Relaxed crystal structures

Rb3AsTe4 (I-43m), relaxed in r2SCAN+rVV10:
{"group": "I-43m", "cell": {"a": 8.657}, "sites": [["Rb", "6b", 0, 0.5, 0.5], ["As", "2a", 0, 0, 0], ["Te", "8c", 0.1731, 0.1731, 0.1731]]}

Rb2AsTe2 (P-1), relaxed in r2SCAN+rVV10:
{"group": "P-1", "cell": {"a": 9.574, "b": 8.894, "c": 5.02, "alpha": 89.94, "beta": 90.07, "gamma": 93.47}, "sites": [["As", "2i", 0.0913, 0.9695, 0.1661], ["Te", "2i", 0.3096, 0.1339, -0.0063], ["Te", "2i", 0.1308, 0.6927, 0.0153], ["Rb", "2i", 0.3806, 0.8327, 0.5275], ["Rb", "2i", 0.1479, 0.361, 0.4915]]}

Rb3AsTe3 (P-1), relaxed in r2SCAN+rVV10:
{"group": "P-1", "cell": {"a": 12.52, "b": 9.122, "c": 4.99, "alpha": 90.42, "beta": 89.09, "gamma": 92.24}, "sites": [["As", "2i", 0.0636, 0.9587, 0.1689], ["Te", "2i", 0.2389, 0.1, 0.999], ["Te", "2i", 0.0753, 0.6834, 0.0131], ["Te", "2i", 0.3956, 0.5573, 0.0056], ["Rb", "2i", 0.2664, 0.8058, 0.5216], ["Rb", "2i", 0.1368, 0.3727, 0.4871], ["Rb", "2i", 0.424, 0.2708, 0.4985]]}

Rb2AsTe3 (P-1), relaxed in r2SCAN+rVV10:
{"group": "P-1", "cell": {"a": 8.942, "b": 10.447, "c": 5.042, "alpha": 90.21, "beta": 87.92, "gamma": 98.52}, "sites": [["As", "2i", 0.2657, 0.2099, 0.2032], ["Te", "2i", 0.1504, 0.9779, 0.9811], ["Te", "2i", 0.1487, 0.3953, 0.9972], ["Te", "2i", 0.542, 0.2434, 1.0063], ["Rb", "2i", 0.8637, 0.3018, 0.5187], ["Rb", "1h", 0.5, 0.5, 0.5], ["Rb", "1f", 0.5, 0, 0.5]]}

Rb2AsTe3 (P2), relaxed in r2SCAN+rVV10:
{"group": "P2", "cell": {"a": 9.044, "b": 4.978, "c": 10.579, "beta": 99.46}, "sites": [["As", "2e", 0.2639, 0.2, 0.2155], ["Te", "2e", 0.1495, 0.9548, 0.9889], ["Te", "2e", 0.1502, -0.0196, 0.397], ["Te", "2e", 0.5364, 0.0165, 0.2439], ["Rb", "2e", 0.8627, 0.4739, 0.3027], ["Rb", "1d", 0.5, 0.5343, 0.5], ["Rb", "1c", 0.5, 0.5156, 0]]}

Rb2AsTe3 (C2/m), relaxed in r2SCAN+rVV10:
{"group": "C2/m", "cell": {"a": 8.975, "b": 13.595, "c": 9.155, "beta": 105.16}, "sites": [["As", "4i", 0.0492, 0, 0.1475], ["Te", "4i", 0.8137, 0, 0.2525], ["Te", "8j", 0.2098, 0.1545, 0.2143], ["Rb", "4g", 0, 0.3545, 0], ["Rb", "4h", 0, 0.2042, 0.5]]}

Rb2AsTe3 (P-1), relaxed in r2SCAN+rVV10:
{"group": "P-1", "cell": {"a": 7.618, "b": 7.413, "c": 10.073, "alpha": 90.99, "beta": 85.43, "gamma": 122.69}, "sites": [["As", "2i", 0.3224, 0.3679, 0.1826], ["Te", "2i", 0.2014, 0.1778, 0.9481], ["Te", "2i", 0.4084, 1.1332, 0.3128], ["Te", "2i", 0.9662, 0.3015, 0.2837], ["Rb", "2i", 0.8382, 0.7095, 0.3999], ["Rb", "2i", 0.2634, 0.7413, 0.0303]]}

Rb4AsTe4 (P3), relaxed in r2SCAN+rVV10:
{"group": "P3", "cell": {"a": 10.967, "c": 7.119}, "sites": [["Te", "1a", 0, 0, 0.302], ["Te", "1a", 0, 0, 0.694], ["Rb", "3d", 0.2562, 0.9676, -0.0082], ["Rb", "3d", 0.7215, 0.0391, 0.4905], ["Te", "3d", 0.6493, 0.1046, 0.0022], ["Te", "3d", 0.3359, 0.889, 0.5051], ["As", "1c", "2/3", "1/3", 0.1485], ["As", "1b", "1/3", "2/3", 0.649], ["Rb", "1c", "2/3", "1/3", 0.6396], ["Rb", "1b", "1/3", "2/3", 0.1374]]}

Rb3TlAsTe4 (P3), relaxed in r2SCAN+rVV10:
{"group": "P3", "cell": {"a": 10.709, "c": 7.163}, "sites": [["Te", "1a", 0, 0, 0.299], ["Te", "1a", 0, 0, 0.6881], ["Rb", "3d", 0.2486, 0.9442, 0.9873], ["Rb", "3d", 0.7281, 0.0627, 0.4854], ["Te", "3d", 0.6524, 0.1044, -0.0043], ["Te", "3d", 0.3293, 0.8867, 0.496], ["As", "1c", "2/3", "1/3", 0.1584], ["As", "1b", "1/3", "2/3", 0.6579], ["Tl", "1c", "2/3", "1/3", 0.7028], ["Tl", "1b", "1/3", "2/3", 0.1972]]}

Rb6As2Te7 (P-1), relaxed in r2SCAN+rVV10:
{"group": "P-1", "cell": {"a": 11.717, "b": 9.501, "c": 5.01, "alpha": 90.4, "beta": 88.98, "gamma": 92.51}, "sites": [["As", "2i", 0.0616, 0.9521, 0.1719], ["Te", "2i", 0.2499, 0.1026, 1.0064], ["Te", "2i", 0.0719, 0.6905, 0.0081], ["Te", "2i", 0.3845, 0.5407, 0.0042], ["Te", "1d", 0.5, 0, 0], ["Rb", "2i", 0.2812, 0.8197, 0.5248], ["Rb", "2i", 0.1508, 0.3902, 0.4879], ["Rb", "2i", 0.4379, 0.2734, 0.5]]}

Rb8As2Te9 (P-1), relaxed in r2SCAN+rVV10:
{"group": "P-1", "cell": {"a": 11.604, "b": 13.434, "c": 4.927, "alpha": 90.22, "beta": 88.82, "gamma": 68.9}, "sites": [["As", "2i", 0.0774, 0.9697, 0.1771], ["Te", "2i", 0.2109, 0.0854, 0.0003], ["Te", "2i", 0.1791, 0.7719, 0.0116], ["Te", "2i", 0.1932, 0.4389, 0.0008], ["Te", "2i", 0.4561, 0.3493, 0.9934], ["Te", "1d", 0.5, 0, 0], ["Rb", "2i", 0.3482, 0.8698, 0.5217], ["Rb", "2i", 0.0028, 0.3262, 0.4886], ["Rb", "2i", 0.333, 0.2197, 0.4973], ["Rb", "2i", 0.341, 0.5636, 0.4992]]}
